Relaxed point defects in HgCd3S8Li8 (Cmm2)

Each is one defect in a periodic cell, named by the atoms that it adds and removes. Nearby atoms may have rearranged, and its site needn't be the most stable one. Unless it was free, the lattice is the bulk crystal's, which may come from another functional.

One interstitial Li atom (Cd12Hg4Li33S32, charge +1), relaxed in r2SCAN+rVV10:
81
Lattice="8.0988 -8.1197 0 -8.0988 -8.1197 0 0 0 -11.7047" pbc="T T T"
Hg -0.11 -7.913 -11.665
Hg -3.906 -4.26 -11.676
S 1.992 -12.123 -10.291
S 2.068 -8.18 -10.286
S -2.06 -12.179 -10.183
S -6.037 -8.106 -10.193
S -2.103 -8.128 -10.186
S 6.11 -8.119 -10.198
S -1.944 -4.05 -10.179
S 1.994 -4.079 -10.203
Cd -2.016 -14.216 -8.685
Cd 2.028 -14.17 -8.721
Cd -6.064 -10.155 -8.7
Cd -2.02 -10.163 -8.687
Cd 2.038 -10.155 -8.657
Cd 6.084 -10.129 -8.687
Cd -2.015 -6.088 -8.678
Cd 2.042 -6.126 -8.724
S 0.016 -14.196 -7.137
S -4.043 -10.151 -7.127
S 4.053 -10.155 -7.135
S 0.006 -10.145 -7.133
S -4.054 -6.07 -7.14
S 0.018 -6.109 -7.142
S 4.045 -6.103 -7.138
S 0.007 -2.029 -7.127
Li 0.002 -16.235 -5.89
Li -0.003 -12.175 -5.887
Li 4.051 -12.176 -5.874
Li -4.052 -8.114 -5.903
Li -0.001 -8.122 -5.873
Li 4.05 -8.125 -5.889
Li 0.004 -4.066 -5.904
Li 4.049 -4.064 -5.889
Li -2.016 -14.209 -5.676
Li -6.064 -10.15 -5.677
Li -2.025 -10.148 -5.666
Li 2.033 -10.149 -5.695
Li -6.066 -6.089 -5.685
Li -2.015 -6.09 -5.674
Li 2.035 -6.09 -5.685
Li -2.008 -2.032 -5.669
S -2.016 -12.174 -4.37
S 2.025 -12.176 -4.383
S -6.081 -8.119 -4.379
S -2.01 -8.124 -4.364
S 2.012 -8.122 -4.381
S 6.055 -8.126 -4.372
S -2.049 -4.056 -4.365
S 2.022 -4.061 -4.38
Li -4.045 -12.16 -3.056
Li 0.014 -12.189 -3.07
Li -4.046 -8.152 -3.104
Li 4.025 -8.107 -3.074
Li -0.012 -4.028 -3.103
Li -0.017 -0.02 -3.057
Li 4.025 -12.183 -3.024
Li 2.011 -10.149 -2.98
Li 0.01 -8.112 -3.019
Li 1.999 -14.224 -2.894
Li 6.014 -10.145 -2.851
Li -2.043 -6.09 -2.89
Li 2.012 -6.075 -2.892
Li 6.055 -6.09 -2.895
Li 2.008 -2.03 -2.87
Li -1.99 -10.155 -2.842
S -0.026 -14.229 -1.66
S -4.078 -6.128 -1.657
S -0.018 -6.051 -1.654
S 4.031 -6.073 -1.658
S -4.049 -10.14 -1.645
S 3.965 -10.129 -1.554
S -0.039 -2.039 -1.645
S 0.058 -10.17 -1.547
Li 2.02 -10.153 -0.132
Cd -4.08 -8.146 -0.067
Cd 0.03 -4.032 -0.065
Cd -0.129 -12.312 -0.04
Hg -8.039 -8.143 -0.021
Cd 4.182 -7.992 -0.046
Hg 4.019 -4.037 -0.019

One interstitial Hg atom (Cd12Hg5Li32S32, charge +2), loosely relaxed in r2SCAN+rVV10:
81
Lattice="8.0988 -8.1197 0 -8.0988 -8.1197 0 0 0 -11.7047" pbc="T T T"
Cd 4.325 -7.862 -11.678
Hg -3.959 -4.364 -11.584
Hg -0.344 -7.4 -11.455
S 1.97 -12.103 -10.272
S 2.005 -3.986 -10.254
S -2.053 -12.234 -10.203
S 6.215 -8.154 -10.161
S -6.009 -8.05 -10.193
S 2.108 -8.013 -10.189
S -1.928 -4.094 -10.196
S -2.15 -8.172 -10.09
Cd 2.018 -14.136 -8.695
Cd -1.979 -10.269 -8.665
Cd -6.056 -10.086 -8.704
Cd 6.09 -6.126 -8.668
Cd -1.998 -2.064 -8.683
Cd 2.062 -10.104 -8.647
Cd -2.046 -6.076 -8.623
Cd 2.032 -5.864 -8.626
S 0.015 -14.201 -7.128
S -4.03 -10.169 -7.149
S 4.077 -10.17 -7.133
S 0.03 -10.149 -7.132
S -4.069 -6.067 -7.123
S 0.01 -6.117 -7.125
S 4.045 -6.118 -7.135
S 0.026 -2.055 -7.133
Li 0.009 -12.18 -5.898
Li -4.055 -8.129 -5.926
Li 0.002 -8.135 -5.868
Li 4.054 -8.143 -5.888
Li -4.043 -4.063 -5.862
Li 0.011 -4.078 -5.893
Li 4.05 -4.075 -5.895
Li 0.012 -0.013 -5.914
Li -2.007 -14.212 -5.681
Li 2.05 -10.175 -5.716
Li -2.017 -10.146 -5.704
Li -6.069 -6.111 -5.685
Li -2.03 -6.081 -5.661
Li 2.036 -6.127 -5.665
Li 2.047 -2.055 -5.687
Li -1.991 -2.036 -5.689
S -2.028 -12.179 -4.397
S 2.049 -12.21 -4.395
S 2.009 -8.157 -4.363
S -6.073 -8.138 -4.398
S -2.018 -8.117 -4.383
S 6.052 -8.129 -4.394
S -2.04 -4.051 -4.355
S 2.025 -4.084 -4.382
Li 0.017 -12.268 -3.129
Li -4.05 -12.171 -3.066
Li 1.998 -10.223 -3.077
Li -4.053 -8.138 -3.122
Li 4.035 -8.12 -3.067
Li 0 -3.981 -3.122
Li -0.012 -0.016 -3.105
Li -2.118 -10.148 -2.99
Li -0.019 -8.152 -3.021
Li -4.06 -4.085 -3.01
Li 6.04 -10.124 -2.931
Li -6.072 -6.129 -2.902
Li -2.02 -6.084 -2.898
Li 2.053 -6.098 -2.925
Li 6.052 -6.102 -2.915
Li 2.004 -2.026 -2.899
S -0.013 -14.269 -1.697
S -0.122 -10.305 -1.704
S -4.073 -10.134 -1.665
S -4.042 -6.135 -1.651
S 4.039 -6.073 -1.662
S 0.052 -6.029 -1.673
S -0.053 -2.012 -1.684
S 4.025 -10.113 -1.531
Hg 1.775 -9.664 -0.354
Cd -4.065 -8.167 -0.075
Cd 0.028 -3.93 -0.084
Cd -0.12 -12.417 -0.041
Hg -4.045 -12.124 -0.046
Hg -7.969 -8.15 -0.045

One interstitial Hg atom (Cd12Hg5Li32S32, charge +1, atomic moments summing to 0.7 μB), loosely relaxed in r2SCAN+rVV10:
81
Lattice="8.0988 -8.1197 0 -8.0988 -8.1197 0 0 0 -11.7047" pbc="T T T"
Cd 4.166 -7.965 -11.679
Hg -3.979 -4.283 -11.638
Hg 0.018 -7.564 -11.344
S -2.037 -12.218 -10.2
S 1.962 -12.14 -10.239
S -2.088 -8.127 -10.178
S 6.146 -8.147 -10.203
S -6.007 -8.032 -10.238
S -1.964 -4.081 -10.192
S 1.996 -3.903 -10.248
S 2.208 -7.782 -9.929
Cd 2.03 -14.155 -8.691
Cd -2.004 -10.191 -8.708
Cd -6.059 -10.017 -8.705
Cd 2.047 -10.046 -8.714
Cd -2.018 -6.093 -8.651
Cd 6.069 -6.127 -8.684
Cd -2.004 -2.042 -8.696
Cd 2.054 -5.699 -8.519
S 0.019 -10.137 -7.158
S 0.009 -14.227 -7.141
S -4.038 -10.161 -7.148
S 4.062 -10.164 -7.15
S -4.049 -6.091 -7.13
S -0.004 -6.08 -7.082
S 4.083 -6.079 -7.069
S 0.02 -2.045 -7.137
Li -4.038 -12.174 -5.865
Li 0.003 -12.184 -5.945
Li -4.046 -8.133 -5.908
Li 0.002 -8.126 -5.862
Li 4.049 -8.139 -5.89
Li -4.043 -4.069 -5.895
Li -0.002 -4.057 -5.864
Li 0.003 -0.017 -5.898
Li -2.006 -14.215 -5.681
Li 2.039 -10.172 -5.734
Li -2.005 -10.147 -5.719
Li -6.066 -6.126 -5.704
Li -2.023 -6.081 -5.663
Li 2.043 -2.055 -5.689
Li -2.012 -2.034 -5.704
Li 2.038 -6.126 -5.628
S -2.048 -12.195 -4.421
S 2.046 -12.225 -4.438
S 2.003 -8.161 -4.355
S -6.078 -8.143 -4.399
S -2.03 -8.121 -4.388
S 6.064 -8.134 -4.396
S -2.029 -4.057 -4.373
S 2.021 -4.078 -4.371
Li -0.004 -12.296 -3.185
Li 1.988 -10.25 -3.063
Li -4.061 -8.137 -3.109
Li 4.04 -8.141 -3.075
Li -4.05 -4.091 -3.055
Li 4.039 -4.077 -3.05
Li 0.001 -4.036 -3.086
Li -0.008 -0.023 -3.081
Li -2.149 -10.175 -3.011
Li -0.039 -8.184 -2.974
Li -2.008 -2.027 -2.951
Li -6.084 -6.123 -2.911
Li -2.036 -6.098 -2.886
Li 2.006 -6.111 -2.872
Li 6.044 -6.114 -2.902
Li 2.004 -2.037 -2.896
S -0.166 -10.368 -1.831
S -0.018 -14.269 -1.692
S -4.085 -10.146 -1.66
S -4.07 -6.123 -1.664
S -0.028 -2.033 -1.67
S 4.102 -10.171 -1.64
S -0.016 -6.059 -1.625
S 4.026 -6.096 -1.646
Hg 1.808 -9.76 -0.318
Cd -0.117 -12.34 -0.088
Cd -4.028 -8.153 -0.094
Cd 0.005 -3.981 -0.07
Hg -4.045 -12.151 -0.027
Hg -8.019 -8.154 -0.038

One interstitial Cd atom (Cd13Hg4Li32S32, charge +2), loosely relaxed in r2SCAN+rVV10:
81
Lattice="8.0988 -8.1197 0 -8.0988 -8.1197 0 0 0 -11.7047" pbc="T T T"
Hg -3.807 -4.544 -11.565
Hg -0.187 -7.628 -11.528
S 1.991 -12.182 -10.269
S 2.074 -8.127 -10.257
S -2.093 -12.192 -10.171
S -6.038 -8.115 -10.214
S -2.14 -8.122 -10.158
S 6.151 -8.101 -10.182
S 1.993 -4.068 -10.224
S -1.901 -4.045 -10.143
Cd -2.014 -14.212 -8.664
Cd -6.066 -10.155 -8.705
Cd -2.013 -10.177 -8.672
Cd 6.083 -10.101 -8.668
Cd -6.075 -6.153 -8.664
Cd 2.046 -6.019 -8.664
Cd 2.033 -10.163 -8.609
Cd -2.016 -6.09 -8.638
S 0.014 -14.187 -7.127
S 4.059 -10.157 -7.125
S -4.047 -10.148 -7.136
S 0.004 -10.141 -7.127
S -4.055 -6.059 -7.128
S 0.019 -6.12 -7.131
S 4.05 -6.111 -7.126
S 0.012 -2.032 -7.134
Li -0.002 -12.168 -5.879
Li 4.051 -12.172 -5.859
Li -8.094 -8.116 -5.899
Li -4.057 -8.112 -5.911
Li -0.002 -8.127 -5.858
Li 4.05 -8.13 -5.878
Li 0.009 -4.069 -5.911
Li 4.045 -4.062 -5.897
Li -2.014 -14.209 -5.672
Li 2.031 -14.199 -5.672
Li -6.064 -10.15 -5.682
Li -2.035 -10.147 -5.681
Li 2.033 -10.148 -5.696
Li -2.013 -6.09 -5.662
Li 2.036 -6.1 -5.67
Li -1.995 -2.035 -5.681
S -2.021 -12.174 -4.384
S 2.031 -12.173 -4.375
S -6.08 -8.115 -4.388
S -2.014 -8.125 -4.365
S 2.005 -8.125 -4.371
S 6.058 -8.126 -4.387
S -2.046 -4.058 -4.365
S 2.019 -4.064 -4.388
Li -4.051 -12.163 -3.081
Li 0.006 -12.2 -3.075
Li -4.052 -8.174 -3.126
Li 4.031 -8.098 -3.078
Li -0.007 -4.008 -3.124
Li -0.015 -0.02 -3.082
Li 4.036 -12.182 -3.014
Li 2.01 -10.15 -3.049
Li -0.002 -8.122 -3.005
Li 1.985 -14.223 -2.915
Li -2.045 -10.165 -2.921
Li 6.062 -10.136 -2.928
Li -2.048 -6.093 -2.901
Li 2.014 -6.075 -2.909
Li 6.051 -6.089 -2.914
Li 2.006 -2.03 -2.895
S -0.03 -14.25 -1.678
S -4.057 -10.149 -1.669
S -4.101 -6.146 -1.671
S 4.026 -6.053 -1.676
S -0.011 -6.033 -1.665
S -0.036 -2.031 -1.669
S -0.038 -10.207 -1.581
S 4.063 -10.097 -1.581
Cd 2.012 -10.151 -0.184
Cd -4.081 -8.193 -0.085
Cd 0.038 -3.984 -0.084
Cd -0.201 -12.427 -0.014
Hg -4.086 -12.137 -0.039
Hg -8.029 -8.163 -0.043
Cd 4.267 -7.884 -0.024

S in place of one Li atom (Cd12Hg4Li31S33, charge +1), loosely relaxed in r2SCAN+rVV10:
80
Lattice="8.0988 -8.1197 0 -8.0988 -8.1197 0 0 0 -11.7047" pbc="T T T"
S -2.032 -12.183 -10.27
S 2.044 -12.186 -10.321
S 6.058 -8.152 -10.212
S -6.079 -8.12 -10.167
S -2.046 -8.07 -10.229
S 2.025 -8.102 -10.183
S -1.974 -4.063 -10.184
S 1.976 -4.063 -10.175
Cd 2.376 -10.187 -8.863
Cd -2.263 -10.133 -8.846
Cd 5.844 -6.095 -8.836
Cd -5.743 -6.041 -8.848
Cd -1.972 -6.079 -8.692
Cd 2.011 -6.08 -8.684
Cd -1.97 -2.042 -8.691
Cd 2.013 -2.042 -8.685
S 0.052 -10.304 -7.489
S 0.034 -13.992 -7.439
S -4.062 -10.177 -7.093
S 4.112 -10.191 -7.086
S 0.011 -6.186 -7.102
S -3.991 -6.061 -7.087
S 4.037 -6.077 -7.091
S 0.013 -1.934 -7.096
S -0.386 -12.131 -6.548
Li -4.057 -8.111 -5.893
Li 4.04 -8.142 -5.892
Li 0.001 -4.063 -5.907
Li -0.012 -16.163 -5.81
Li -0.013 -8.205 -5.827
Li -3.967 -4.066 -5.767
Li 3.959 -4.069 -5.789
Li 2.077 -14.078 -5.638
Li 2.068 -10.297 -5.647
Li -1.969 -6.117 -5.64
Li 1.994 -6.126 -5.65
Li -1.969 -2.013 -5.638
Li 1.997 -2.004 -5.649
Li -2.192 -10.279 -5.541
Li 5.918 -5.983 -5.544
S -2.017 -8.186 -4.389
S 2 -8.192 -4.408
S -6.097 -8.059 -4.404
S 6.082 -8.069 -4.383
S -1.97 -4.065 -4.364
S 1.966 -4.065 -4.378
S 2.219 -12.186 -4.233
S -2.258 -12.193 -4.115
Li 0.007 -12.187 -3.309
Li -4.059 -8.123 -3.08
Li 4.036 -8.127 -3.08
Li -0.001 -16.2 -3.016
Li -0.003 -8.17 -3.023
Li -3.932 -4.065 -2.963
Li 0 -4.065 -3.047
Li 6.094 -10.122 -2.868
Li -2.005 -6.128 -2.87
Li 1.968 -6.14 -2.885
Li 3.86 -4.066 -2.907
Li 1.969 -1.99 -2.883
Li 2.067 -14.159 -2.813
Li 2.067 -10.21 -2.817
Li -2.093 -10.194 -2.733
Li 6.007 -6.061 -2.729
S 0.001 -14.196 -1.634
S 0 -10.173 -1.639
S -4.153 -10.111 -1.589
S 4.095 -10.115 -1.612
S -4.003 -6.132 -1.613
S -0.015 -6.097 -1.617
S 3.945 -6.136 -1.589
S -0.014 -2.032 -1.614
Cd -0.01 -12.183 -0.098
Hg -3.94 -4.067 -0.065
Cd 0.01 -4.067 -0.061
Hg 0.013 -16.206 -0.033
Hg 0.012 -8.166 -0.038
Cd -4.081 -8.113 -0.026
Cd 4.034 -8.131 -0.027
Hg 3.985 -4.066 -0.023

S in place of one Li atom (Cd12Hg4Li31S33, charge +3), loosely relaxed in r2SCAN+rVV10:
80
Lattice="8.0988 -8.1197 0 -8.0988 -8.1197 0 0 0 -11.7047" pbc="T T T"
Hg 0.076 -7.559 -11.391
Hg 0.066 -0.535 -11.389
Cd 0.007 -12.202 -11.278
S -2.046 -8.114 -10.258
S 6.042 -8.101 -10.255
S -2.147 -12.174 -10.154
S 2.182 -12.184 -10.209
S -5.974 -8.11 -10.195
S 2.119 -8.129 -10.188
S -1.957 -4.052 -10.214
S 1.979 -4.059 -10.198
Cd -6.021 -10.161 -8.676
Cd 2.077 -10.166 -8.689
Cd -2.013 -10.101 -8.7
Cd -6.019 -6.081 -8.683
Cd -2.006 -6.08 -8.709
Cd 2.078 -6.074 -8.677
Cd 6.087 -6.118 -8.695
Cd -2.005 -2.019 -8.709
S 4.101 -10.113 -7.15
S 0.027 -6.103 -7.155
S 0.027 -2.011 -7.153
S 0.017 -14.218 -7.144
S -4.006 -10.135 -7.083
S 0.015 -10.145 -7.149
S -3.994 -6.125 -7.144
S 4.089 -6.1 -7.085
Li 3.744 -4.058 -6.081
Li 0.252 -12.18 -6.046
Li -3.906 -4.057 -5.995
Li -8.083 -8.117 -5.904
Li -4.032 -8.113 -5.866
Li 0.018 -8.123 -5.917
Li 4.063 -8.124 -5.872
Li 0.009 -4.057 -5.937
Li 2.106 -10.108 -5.754
Li -6.102 -10.098 -5.663
Li -1.969 -10.101 -5.724
Li -5.988 -6.124 -5.748
Li -1.972 -6.097 -5.681
Li 1.997 -6.132 -5.667
Li 6.123 -6.141 -5.721
Li -1.977 -2.023 -5.682
S 2.234 -12.172 -4.564
S 1.986 -8.151 -4.369
S -6.11 -8.08 -4.362
S -2.026 -8.137 -4.354
S 6.064 -8.11 -4.357
S -1.975 -4.059 -4.386
S 2.032 -4.055 -4.387
S -2.053 -12.2 -4.178
Li 3.985 -8.174 -3.084
Li -4.101 -8.076 -3.083
Li -0.012 -8.035 -3.105
Li -3.99 -4.056 -3.101
Li 0.014 -4.05 -3.116
Li -0.019 -0.032 -3.076
Li 2.043 -14.138 -3.015
S -0.227 -12.259 -2.975
Li 2.039 -10.229 -3.028
Li 6.013 -10.159 -2.878
Li -6.094 -10.112 -2.893
Li -2.191 -9.992 -2.864
Li 5.867 -6.269 -2.871
Li -2.088 -6.07 -2.88
Li 2 -6.111 -2.901
Li 3.904 -4.059 -2.914
S -0.126 -10.594 -1.758
S -0.174 -13.894 -1.699
S 3.957 -10.159 -1.669
S -4.138 -6.077 -1.67
S -0.043 -6.082 -1.66
S -0.039 -2.021 -1.66
S -4.115 -10.122 -1.618
S 3.961 -6.116 -1.612
Cd 4.062 -8.168 -0.099
Cd -4.032 -8.071 -0.101
Hg -3.873 -4.058 -0.094
Cd 0.021 -4.048 -0.065
Hg 3.973 -4.059 -0.031

S in place of one Li atom (Cd12Hg4Li31S33, charge -1), loosely relaxed in r2SCAN+rVV10:
80
Lattice="8.0988 -8.1197 0 -8.0988 -8.1197 0 0 0 -11.7047" pbc="T T T"
Hg -0.017 -16.187 -11.684
Hg -0.017 -8.175 -11.686
Hg 3.992 -12.179 -11.563
S -2.024 -12.177 -10.22
S 1.892 -12.179 -10.194
S -6.056 -8.167 -10.195
S -2.074 -8.11 -10.192
S 2.043 -8.078 -10.196
S 6.026 -8.135 -10.191
S -1.979 -4.057 -10.191
S 1.981 -4.058 -10.212
Cd -2.082 -10.147 -8.731
Cd 2 -10.123 -8.725
Cd -6.099 -6.119 -8.726
Cd -2.004 -6.104 -8.705
Cd 1.996 -6.073 -8.69
Cd 6.017 -6.093 -8.731
Cd -2.004 -2.016 -8.705
Cd 1.996 -2.048 -8.689
S -0.049 -14.248 -7.183
S -0.049 -10.112 -7.183
S 4.052 -10.102 -7.195
S -4.048 -6.137 -7.194
S -4.09 -10.133 -7.13
S -0.01 -6.096 -7.101
S 4.009 -6.107 -7.13
S -0.01 -2.023 -7.103
Li -3.794 -4.06 -6.201
Li -0.372 -12.18 -6.114
Li -0.01 -16.22 -5.852
Li -4.11 -8.094 -5.867
Li -0.011 -8.139 -5.852
Li 3.989 -8.146 -5.867
Li 0.004 -4.059 -5.869
Li 3.968 -4.06 -5.912
Li -6.09 -10.122 -5.653
Li -2.096 -10.125 -5.667
Li 6.071 -10.117 -5.658
Li -2.028 -6.123 -5.657
Li 2.009 -6.117 -5.653
Li 6.002 -6.115 -5.668
Li 1.918 -14.04 -5.593
Li 1.915 -10.317 -5.593
S -2.233 -12.18 -4.466
S 2.891 -12.177 -4.374
S 1.999 -8.173 -4.367
S -6.099 -8.067 -4.366
S -2.043 -8.127 -4.357
S 6.056 -8.113 -4.357
S -1.968 -4.06 -4.393
S 1.983 -4.06 -4.38
S 0.806 -12.181 -4.13
Li -4.076 -8.098 -3.053
Li 4.023 -8.142 -3.053
Li 0.001 -4.06 -3.054
Li 3.976 -4.06 -3.063
Li -0.001 -16.203 -2.999
Li -0.001 -8.157 -2.999
Li -1.974 -14.068 -2.886
Li -1.973 -10.292 -2.885
Li 6.079 -10.078 -2.852
Li -2.021 -6.161 -2.853
Li 1.997 -6.109 -2.858
Li 1.997 -2.011 -2.858
Li 1.975 -14.036 -2.806
Li 1.976 -10.325 -2.806
Li -3.676 -4.06 -2.698
S -0.03 -14.28 -1.552
S -4.056 -10.145 -1.645
S -0.029 -10.08 -1.552
S -0.015 -6.068 -1.622
S 4.042 -6.095 -1.646
S -0.015 -2.052 -1.621
S 4.05 -10.127 -1.541
S -4.05 -6.112 -1.542
Cd -0.054 -12.179 -0.173
Cd -0.004 -4.06 -0.067
Cd -4.057 -8.162 -0.03
Cd 4.042 -8.077 -0.03
Hg 4.032 -4.06 -0.018

S in place of one Li atom (Cd12Hg4Li31S33, charge +2, atomic moments summing to 0.7 μB), loosely relaxed in r2SCAN+rVV10:
80
Lattice="8.0988 -8.1197 0 -8.0988 -8.1197 0 0 0 -11.7047" pbc="T T T"
S -2.033 -12.177 -10.282
S 2.057 -12.179 -10.317
S -6.07 -8.144 -10.176
S -2.042 -8.091 -10.207
S 2.033 -8.098 -10.182
S 6.059 -8.149 -10.202
S -1.97 -4.06 -10.164
S 1.982 -4.061 -10.166
Cd -2.367 -10.156 -8.882
Cd 2.406 -10.179 -8.901
Cd -5.701 -6.059 -8.896
Cd 5.736 -6.078 -8.878
Cd -1.967 -6.084 -8.689
Cd 1.99 -6.075 -8.681
Cd -1.965 -2.038 -8.689
Cd 1.99 -2.049 -8.682
S 0.03 -10.392 -7.451
S 0.026 -13.943 -7.431
S -4.077 -10.179 -7.086
S 4.096 -10.173 -7.091
S 0.004 -6.195 -7.095
S -4.004 -6.075 -7.091
S 4.021 -6.07 -7.085
S 0.005 -1.93 -7.093
S -0.029 -12.16 -6.415
Li -4.051 -8.124 -5.888
Li 4.049 -8.123 -5.888
Li -0.006 -4.063 -5.912
Li -0.012 -16.185 -5.785
Li -0.012 -8.185 -5.793
Li -3.953 -4.065 -5.816
Li 3.942 -4.065 -5.798
Li -2.181 -10.239 -5.571
Li 2.163 -10.217 -5.621
Li -1.973 -6.115 -5.641
Li 1.982 -6.117 -5.641
Li -5.941 -6.029 -5.621
Li 5.926 -6.01 -5.575
Li -1.973 -2.012 -5.64
Li 1.983 -2.011 -5.64
S -2.021 -8.176 -4.389
S 1.996 -8.178 -4.393
S -6.103 -8.07 -4.392
S 6.078 -8.071 -4.388
S -1.995 -4.063 -4.373
S 1.961 -4.064 -4.375
S 2.158 -12.184 -4.258
S -2.213 -12.185 -4.207
Li -0.026 -12.185 -3.169
Li -4.062 -8.13 -3.084
Li 4.036 -8.117 -3.084
Li -0.016 -4.064 -3.051
Li -0.017 -16.215 -3.003
Li -0.018 -8.152 -3.006
Li -3.932 -4.062 -2.964
Li 6.079 -10.123 -2.87
Li -2.02 -6.123 -2.871
Li 1.962 -6.123 -2.871
Li 3.887 -4.064 -2.948
Li 1.961 -2.005 -2.87
Li 2.023 -14.209 -2.803
Li -2.089 -10.174 -2.77
Li 2.024 -10.159 -2.802
Li 6.01 -6.074 -2.771
S -0.027 -14.194 -1.629
S -0.026 -10.173 -1.63
S -4.139 -10.118 -1.611
S 4.065 -10.124 -1.626
S -4.034 -6.121 -1.628
S -0.032 -6.092 -1.613
S 3.96 -6.128 -1.613
S -0.032 -2.035 -1.611
Cd 0.005 -12.182 -0.079
Hg -3.9 -4.064 -0.064
Hg -8.08 -8.102 -0.031
Cd -4.064 -8.119 -0.043
Hg 0.019 -8.148 -0.032
Cd 4.041 -8.126 -0.044
Cd 0.014 -4.065 -0.05
Hg 3.96 -4.064 -0.047

S in place of one Hg atom (Cd12Hg3Li32S33, charge +2), loosely relaxed in r2SCAN+rVV10:
80
Lattice="8.0988 -8.1197 0 -8.0988 -8.1197 0 0 0 -11.7047" pbc="T T T"
Hg 0.039 -8.108 -11.695
S 0.003 -16.211 -11.492
S 2.017 -12.152 -10.258
S -6.439 -8.093 -10.298
S 6.407 -8.087 -10.272
S 2.004 -4.075 -10.266
S -2.006 -12.159 -10.243
S -2.103 -8.117 -10.24
S 2.141 -8.115 -10.239
S -1.989 -4.068 -10.248
Cd -2.011 -10.13 -8.718
Cd 2.03 -10.135 -8.721
Cd -2.013 -6.096 -8.723
Cd 2.03 -6.095 -8.727
Cd 1.994 -2.199 -8.652
Cd -1.981 -14.044 -8.636
Cd 1.99 -14.031 -8.642
Cd -1.981 -2.177 -8.648
S 0.007 -10.167 -7.153
S -4.07 -10.131 -7.179
S 4.08 -10.136 -7.171
S -4.071 -6.112 -7.178
S 0.007 -6.085 -7.16
S 4.077 -6.107 -7.171
S 0.004 -14.239 -7.099
S 0.007 -1.995 -7.11
Li 0.001 -12.184 -5.876
Li -4.063 -8.122 -5.897
Li 0.002 -8.124 -5.906
Li 4.059 -8.122 -5.894
Li -4.049 -4.065 -5.906
Li 0.001 -4.063 -5.889
Li 4.043 -4.063 -5.906
Li 8.098 -8.119 -5.808
Li -2.006 -10.152 -5.682
Li 2.023 -10.152 -5.677
Li -2.008 -6.1 -5.69
Li 2.022 -6.1 -5.685
Li -6.051 -10.141 -5.644
Li 6.065 -10.142 -5.643
Li -6.049 -6.103 -5.64
Li 6.062 -6.104 -5.639
S -2.027 -12.184 -4.367
S 2.018 -12.185 -4.367
S -6.097 -8.121 -4.351
S -2.039 -8.126 -4.399
S 2.027 -8.125 -4.394
S 6.086 -8.122 -4.35
S -2.038 -4.072 -4.388
S 2.03 -4.07 -4.389
Li 4.044 -12.178 -3.052
Li -0.003 -12.081 -3.099
Li -4.062 -8.124 -3.111
Li -0.009 -8.121 -3.068
Li 4.05 -8.124 -3.103
Li -0.003 -4.131 -3.108
Li 4.044 -4.073 -3.051
Li -0.004 -0.037 -2.977
Li 1.994 -14.22 -2.852
Li -2.053 -10.132 -2.866
Li 2.02 -10.128 -2.858
Li -2.052 -6.111 -2.874
Li 2.019 -6.114 -2.867
Li 2.001 -2.05 -2.87
Li -2.031 -2.045 -2.865
Li 6.073 -6.106 -2.849
S -4.091 -10.139 -1.628
S -0.023 -10.138 -1.632
S 4.055 -10.133 -1.624
S -4.092 -6.105 -1.628
S -0.022 -6.114 -1.64
S 4.054 -6.11 -1.622
S -0.013 -2.093 -1.629
S -0.017 -14.216 -1.526
Cd 0.006 -12.109 -0.055
Cd -4.027 -8.123 -0.117
Cd 4.092 -8.123 -0.097
Cd 0.007 -4.106 -0.088
Hg -4.033 -12.183 -0.045
Hg -4.018 -4.059 -0.045

S in place of one Hg atom (Cd12Hg3Li32S33, charge +1, atomic moments summing to 0.7 μB), loosely relaxed in r2SCAN+rVV10:
80
Lattice="8.0988 -8.1197 0 -8.0988 -8.1197 0 0 0 -11.7047" pbc="T T T"
S -0.006 -16.228 -11.268
S -1.979 -12.157 -10.251
S 1.994 -12.157 -10.26
S -2.116 -8.118 -10.259
S -1.977 -4.085 -10.254
S 1.991 -4.086 -10.261
S 2.139 -8.119 -10.244
S -6.374 -8.117 -10.138
S 6.359 -8.116 -10.116
Cd -2.009 -10.129 -8.733
Cd 2.027 -10.14 -8.729
Cd -2.008 -6.11 -8.735
Cd 2.027 -6.1 -8.731
Cd -1.98 -14.038 -8.634
Cd 1.988 -14.04 -8.644
Cd -1.979 -2.202 -8.638
Cd 1.987 -2.2 -8.648
S -4.061 -10.139 -7.178
S 0.006 -10.147 -7.159
S 4.069 -10.142 -7.168
S -4.058 -6.104 -7.177
S 0.006 -6.099 -7.162
S 4.066 -6.101 -7.167
S 0.006 -14.217 -7.08
S 0.006 -2.025 -7.081
Li 0.001 -12.162 -5.876
Li -4.072 -8.122 -5.9
Li 0 -8.123 -5.892
Li 4.07 -8.122 -5.894
Li -4.05 -4.063 -5.905
Li 0.001 -4.084 -5.882
Li 4.045 -4.06 -5.904
Li -0.001 -0.001 -5.803
Li -2.022 -10.141 -5.695
Li 2.034 -10.14 -5.69
Li -2.021 -6.105 -5.697
Li 2.033 -6.105 -5.691
Li -6.053 -10.151 -5.649
Li 6.069 -10.15 -5.644
Li -6.052 -6.092 -5.648
Li 6.068 -6.093 -5.643
S -2.05 -12.156 -4.398
S 2.042 -12.157 -4.399
S -6.08 -8.121 -4.372
S -2.04 -8.123 -4.4
S 2.029 -8.122 -4.394
S 6.073 -8.121 -4.368
S -2.05 -4.089 -4.402
S 2.042 -4.087 -4.402
Li -0.004 -12.151 -3.109
Li -4.064 -8.123 -3.102
Li -0.009 -8.121 -3.059
Li 4.056 -8.123 -3.095
Li -0.004 -4.086 -3.114
Li 4.045 -12.178 -3.05
Li 4.044 -4.068 -3.049
Li -2.027 -14.195 -2.882
Li 2.001 -14.191 -2.89
Li -2.049 -10.137 -2.869
Li 2.019 -10.135 -2.864
Li -2.049 -6.107 -2.872
Li 2.019 -6.108 -2.866
Li -2.027 -2.051 -2.884
Li 2 -2.054 -2.891
Li -0.001 -0.004 -2.916
S -0.011 -14.131 -1.719
S -0.012 -2.111 -1.725
S -4.096 -10.137 -1.623
S -0.019 -10.134 -1.643
S 4.061 -10.133 -1.617
S -4.095 -6.108 -1.623
S -0.019 -6.106 -1.645
S 4.061 -6.111 -1.617
Cd 0.01 -12.196 -0.128
Cd -4.105 -8.122 -0.092
Cd 4.145 -8.122 -0.075
Cd 0.01 -4.04 -0.133
Hg -4.031 -12.182 -0.019
Hg 0.036 -8.117 -0.014
Hg -4.03 -4.065 -0.02
